Relaxed surfaces of Mg6HfS8 (Fm-3m)

Miller indices refer to the conventional cell with roughly a = 10.5 Å. A slab's termination, or an adsorbate's site, needn't be the most stable one. Unless it was free, the lattice is the bulk crystal's, which may come from another functional.

A (100) slab (2 Hf, 12 Mg and 16 S atoms), relaxed in r2SCAN with the first 15 atoms held:
30
Lattice="7.3604 0 0 0 7.3604 0 0 0 22.8678" pbc="T T F"
S 0 0 10.041
S 3.68 0 10.102
Mg 1.84 1.84 10.102
Mg 5.52 1.84 10.102
S 0 3.68 10.102
Mg 1.84 5.52 10.102
Mg 5.52 5.52 10.102
S 3.68 3.68 10.163
Mg 3.68 0 12.705
S 1.883 1.883 12.705
S 5.477 1.883 12.705
Mg 0 3.68 12.705
Hf 3.68 3.68 12.705
S 1.883 5.477 12.705
S 5.477 5.477 12.705
S 1.763 1.763 7.429
S 5.598 1.763 7.429
S 1.763 5.598 7.429
S 5.598 5.598 7.429
Hf 0 0 7.647
Mg 3.68 0 7.573
Mg 0 3.68 7.573
Mg 1.747 1.747 15.21
Mg 5.614 1.747 15.21
Mg 1.747 5.614 15.21
Mg 5.614 5.614 15.21
S 3.68 0 15.32
S 0 3.68 15.32
S 3.68 3.68 15.296
S 0 0 15.794

A (210) slab (5 Hf, 30 Mg and 40 S atoms), relaxed in r2SCAN with the first 30 atoms held:
75
Lattice="10.4092 0 0 -5.2046 11.6379 0 0 0 27.8833" pbc="T T F"
Mg 2.602 0 12.182
Mg 7.807 0 12.182
S 0 0.054 12.21
S -2.602 5.819 12.182
Mg 0 5.819 12.182
S 2.602 5.819 12.182
Mg 5.205 5.819 12.182
S 0 11.583 12.155
Hf 0 2.328 13.346
S 2.541 2.328 13.346
S 7.868 2.328 13.346
Mg -2.602 8.147 13.346
Mg 2.602 8.147 13.346
S 0 8.174 13.292
S 5.205 8.119 13.401
S 0 4.601 14.483
Mg 2.602 4.655 14.51
S 5.205 4.71 14.537
Mg 7.807 4.655 14.51
S -2.602 10.474 14.51
Mg 0 10.474 14.51
S 2.602 10.474 14.51
Mg 5.205 10.474 14.51
S 0 1.191 15.619
S 5.205 1.137 15.728
Mg 2.602 1.164 15.674
Mg 7.807 1.164 15.674
S -2.663 6.983 15.674
S 2.663 6.983 15.674
Hf 5.205 6.983 15.674
S 0 1.83 7.476
S 5.205 2.434 7.605
Mg 2.288 2.534 7.89
Mg 8.121 2.534 7.89
S 2.724 4.817 8.645
S 7.685 4.817 8.645
Hf 5.205 4.552 8.907
Mg 0 1.229 9.842
S 5.205 6.913 9.771
S 0 7.11 9.833
S 2.646 1.209 9.916
S 7.763 1.209 9.916
Mg 5.205 1.344 9.931
Mg -2.629 7.002 9.964
Mg 2.629 7.002 9.964
Mg 2.567 3.503 11.007
Mg 7.843 3.503 11.007
S -2.481 9.322 10.979
S 2.481 9.322 10.979
S 0 3.506 11.074
S 5.205 3.538 11.11
Hf 0 9.184 11.146
Mg 5.205 3.526 16.674
S 0 9.174 16.73
S 2.618 3.499 16.823
S 7.791 3.499 16.823
Mg 0 3.613 16.797
S 5.205 9.253 16.815
Mg -2.641 9.274 16.851
Mg 2.641 9.274 16.851
Mg -2.436 5.774 17.864
Mg 2.436 5.774 17.864
Hf 0 11.243 17.945
S 5.205 5.774 17.981
S -2.46 11.623 17.996
S 2.46 11.623 17.996
S 0 5.501 18.448
Mg 0 7.95 19.031
S -2.568 7.967 19.112
S 2.568 7.967 19.112
Mg 5.205 8.082 19.122
Mg -2.898 10.234 19.962
Mg 2.898 10.234 19.962
S 0 10.306 20.216
S 5.205 9.952 20.691

A (310) slab (7 Hf, 42 Mg and 56 S atoms), relaxed in r2SCAN with the first 45 atoms held:
105
Lattice="10.4092 0 0 0 16.4585 0 0 0 25.7557" pbc="T T F"
Mg 2.602 4.115 10.849
S 5.205 4.057 10.83
Mg 7.807 4.115 10.849
Mg 2.602 12.344 10.849
Mg 7.807 12.344 10.849
S 0 12.363 10.792
S 0 4.172 10.869
S 5.205 12.325 10.907
Hf 0 6.583 11.672
S 2.541 6.583 11.672
S 7.868 6.583 11.672
Mg 0 14.813 11.672
S 2.602 14.813 11.672
Mg 5.205 14.813 11.672
S 7.807 14.813 11.672
S 5.205 0.842 12.438
Mg 2.602 0.823 12.495
Mg 7.807 0.823 12.495
S 0 8.994 12.476
Mg 2.602 9.052 12.495
S 5.205 9.11 12.514
Mg 7.807 9.052 12.495
S 0 0.804 12.553
Mg 0 3.292 13.318
S 2.602 3.292 13.318
Mg 5.205 3.292 13.318
S 7.807 3.292 13.318
S 2.663 11.521 13.318
Hf 5.205 11.521 13.318
S 7.746 11.521 13.318
S 0 5.78 14.083
Mg 2.602 5.76 14.141
Mg 7.807 5.76 14.141
S 5.205 13.932 14.122
Mg 2.602 13.99 14.141
Mg 7.807 13.99 14.141
S 5.205 5.741 14.199
S 0 14.047 14.16
Hf 0 0 14.964
S 2.541 0 14.964
S 7.868 0 14.964
Mg 0 8.229 14.964
S 2.602 8.229 14.964
Mg 5.205 8.229 14.964
S 7.807 8.229 14.964
S 0 2.9 7.023
S 5.205 10.638 7.308
S 0 10.914 7.418
S 5.205 2.615 7.54
Mg 2.895 11.073 7.713
Mg 7.514 11.073 7.713
Mg 2.306 2.753 7.768
Mg 8.103 2.753 7.768
S 2.483 13.353 8.303
S 7.926 13.353 8.303
Mg 0 4.924 8.406
S 2.599 5.047 8.408
S 7.81 5.047 8.408
Mg 5.205 4.977 8.522
Hf 0 13.143 8.528
S 5.205 7.418 8.855
S 0 15.579 9.113
S 0 7.378 9.204
S 5.205 15.695 9.224
Mg 2.792 7.336 9.337
Mg 7.617 7.336 9.337
Mg 2.595 15.597 9.334
Mg 7.815 15.597 9.334
Mg 5.205 9.802 9.654
Hf 5.205 1.629 9.83
Mg 0 9.842 9.772
S 2.634 1.613 9.944
S 7.775 1.613 9.944
S 2.589 9.864 9.91
S 7.82 9.864 9.91
S 0 2.409 15.824
S 5.205 10.736 15.82
S 0 10.64 15.899
Mg 2.602 2.48 16.048
Mg 7.808 2.48 16.048
S 5.205 2.578 15.964
Mg 2.659 10.682 16.114
Mg 7.75 10.682 16.114
Mg 0 13.18 16.441
Hf 5.205 5.083 16.488
Mg 5.205 13.245 16.525
S 2.559 13.152 16.612
S 7.85 13.152 16.612
S 2.733 4.965 16.705
S 7.676 4.965 16.705
S 0 7.171 17.319
Mg 2.739 15.589 17.346
Mg 7.671 15.589 17.346
Mg 2.65 7.422 17.358
Mg 7.759 7.422 17.358
S 0 15.508 17.4
S 5.205 7.34 17.487
S 5.205 15.252 17.933
Mg 5.205 1.186 18.018
Hf 0 9.418 17.99
Mg 0 1.385 18.094
S 2.59 1.422 18.343
S 7.819 1.422 18.343
S 2.333 9.673 18.52
S 8.076 9.673 18.52

A (310) slab (7 Hf, 42 Mg and 56 S atoms), relaxed in r2SCAN:
105
Lattice="10.4092 0 0 0 16.4585 0 0 0 26.5209" pbc="T T F"
S 0.05 1.057 7.426
S 5.218 9.189 7.417
Mg 8.186 1.189 7.829
Mg 7.497 9.354 7.827
S 7.492 3.384 8.176
S 7.686 11.639 8.248
S 2.721 3.478 8.316
S 2.677 11.648 8.277
Mg 0.271 3.353 8.443
Hf 5.06 11.432 8.513
Mg 5.088 3.526 8.617
S 10.34 5.836 8.666
S 5.27 13.889 9.023
S 0 14.047 9.087
S 5.292 5.857 9.246
Mg 2.667 13.928 9.241
Mg 7.945 5.639 9.303
Mg 2.411 5.714 9.307
Mg 7.821 13.92 9.263
Hf 0.166 16.43 9.714
Mg 5.034 8.251 9.817
S 7.86 16.426 9.838
S 7.931 8.188 9.874
S 2.614 16.412 9.918
S 2.518 8.144 9.993
Mg 0.046 7.94 10.113
Mg 2.491 10.677 10.632
Mg 2.613 2.448 10.691
S 10.385 2.392 10.739
Mg 7.795 2.476 10.783
S 5.18 10.645 10.803
S 10.374 10.613 10.813
Mg 7.839 10.74 10.757
S 5.217 2.548 10.868
Mg 0.018 13.231 11.514
Mg 5.192 13.211 11.537
S 2.608 13.136 11.642
S 7.799 13.158 11.631
S 2.675 4.923 11.693
S 7.773 4.927 11.67
Hf 5.2 5.007 11.697
S 10.382 15.719 12.24
Mg 2.61 7.432 12.439
S 5.234 7.394 12.431
Mg 2.555 15.664 12.366
Mg 7.851 15.667 12.398
Mg 7.798 7.421 12.471
S 10.374 7.42 12.548
S 5.237 15.61 12.458
Mg 0.016 1.646 13.26
S 2.605 1.646 13.26
Mg 5.178 1.646 13.26
S 7.795 1.646 13.26
Hf 0.015 9.875 13.26
S 2.515 9.875 13.26
S 7.857 9.875 13.26
S 10.374 12.33 13.973
S 5.237 4.14 14.063
Mg 7.851 4.083 14.123
Mg 2.61 12.318 14.082
Mg 7.798 12.329 14.05
S 5.234 12.357 14.09
Mg 2.555 4.086 14.155
S 10.382 4.031 14.281
Hf 5.2 14.743 14.824
S 2.675 14.827 14.827
S 2.608 6.614 14.879
S 7.799 6.592 14.89
S 7.773 14.823 14.851
Mg 0.018 6.519 15.007
Mg 5.192 6.54 14.984
S 5.217 0.744 15.653
Mg 7.795 0.816 15.738
S 5.18 9.105 15.718
S 10.374 9.137 15.708
Mg 2.613 0.844 15.83
S 10.385 0.9 15.782
Mg 7.839 9.01 15.764
Mg 2.491 9.073 15.889
Mg 0.046 11.81 16.408
S 2.518 11.606 16.528
S 2.614 3.338 16.603
S 7.931 11.562 16.647
S 7.86 3.324 16.682
Mg 5.034 11.499 16.704
Hf 0.166 3.32 16.807
Mg 2.411 14.036 17.214
Mg 7.945 14.111 17.218
Mg 2.667 5.822 17.279
Mg 7.821 5.83 17.258
S 5.292 13.893 17.275
S 0 5.703 17.434
S 5.27 5.861 17.497
S 10.34 13.914 17.855
Mg 5.088 16.224 17.904
Hf 5.06 8.318 18.008
Mg 0.271 16.397 18.078
S 2.677 8.102 18.244
S 2.721 16.272 18.204
S 7.686 8.112 18.272
S 7.492 16.366 18.345
Mg 8.186 2.103 18.692
Mg 7.497 10.396 18.694
S 0.05 2.235 19.095
S 5.218 10.561 19.104

A (511) slab (6 Hf, 36 Mg and 48 S atoms), relaxed in r2SCAN with the first 42 atoms held:
90
Lattice="7.3604 0 0 -3.6802 19.123 0 0 0 29.0228" pbc="T T F"
S 1.797 5.353 12.019
S 5.563 5.353 12.019
S 3.68 14.873 12.007
S 0 14.857 12.066
Hf 0 7.083 12.508
Mg 3.68 7.083 12.508
Mg -1.84 16.644 12.508
Mg 1.84 16.644 12.508
S 1.797 8.812 12.997
S 5.563 8.812 12.997
S 0 18.415 13.009
S 3.68 18.431 12.95
Mg 1.84 1.062 13.51
Mg 5.52 1.062 13.51
Mg 0 10.624 13.51
S 0 2.833 14.011
S -1.797 12.436 14.022
S 1.797 12.436 14.022
S 3.68 2.816 14.069
Mg 1.84 4.604 14.511
Mg 5.52 4.604 14.511
Hf 0 14.165 14.511
Mg 3.68 14.165 14.511
S 0 6.391 14.954
S 3.68 6.374 15.012
S -1.797 15.894 15.001
S 1.797 15.894 15.001
Mg 1.84 8.145 15.513
Mg 5.52 8.145 15.513
Mg 0 17.706 15.513
S 1.883 0.396 16.026
S 5.477 0.396 16.026
S 0 9.916 16.014
S 3.68 9.899 16.072
Mg 0 2.125 16.515
Hf 3.68 2.125 16.515
Mg -1.84 11.686 16.515
Mg 1.84 11.686 16.515
S 1.883 3.854 17.004
S 5.477 3.854 17.004
S 0 13.473 16.957
S 3.68 13.457 17.015
S 3.678 1.039 7.933
Mg 1.788 18.697 7.913
S 0.008 0.967 8.068
S 3.662 4.547 8.564
Mg 1.937 2.655 8.667
Mg 5.411 2.663 8.727
S -0.005 4.397 8.98
Mg 1.926 5.979 9.571
Mg 5.415 5.975 9.566
S 1.863 17.477 9.948
S 3.681 7.873 10.03
S 0 7.861 10.055
S -1.803 17.433 10.093
Mg 3.642 0.07 10.365
Hf -3.545 19.036 10.405
S 3.679 11.494 10.538
Mg 1.933 9.664 10.623
Mg 5.425 9.665 10.622
S -0.001 11.374 11.022
S 5.583 1.746 11.087
S 1.803 1.799 11.056
Mg -0.025 3.51 11.381
Mg -1.958 13.035 11.545
Mg 1.958 13.034 11.554
Mg 3.872 5.791 17.381
Mg -1.819 15.171 17.446
Mg 1.81 15.169 17.45
S -0.008 16.975 18.028
S 3.668 17.009 18.003
S 1.986 7.438 18.169
S 5.508 7.517 18.169
Mg 0.037 9.228 18.414
Hf 3.695 9.244 18.37
Mg -1.794 18.744 18.516
Mg 1.75 18.77 18.505
S 3.644 1.369 19.073
Mg 1.816 2.816 19.105
S -1.903 10.867 19.091
S 1.923 10.851 19.096
S -0.052 1.402 19.227
Mg 3.69 12.664 19.382
S -1.918 14.484 20.066
S 1.901 14.474 20.076
Hf 3.665 16.161 20.252
Mg -0.013 16.134 20.373
S 1.851 17.772 21.133
Mg -0.016 0.109 21.197
S -1.902 17.739 21.196
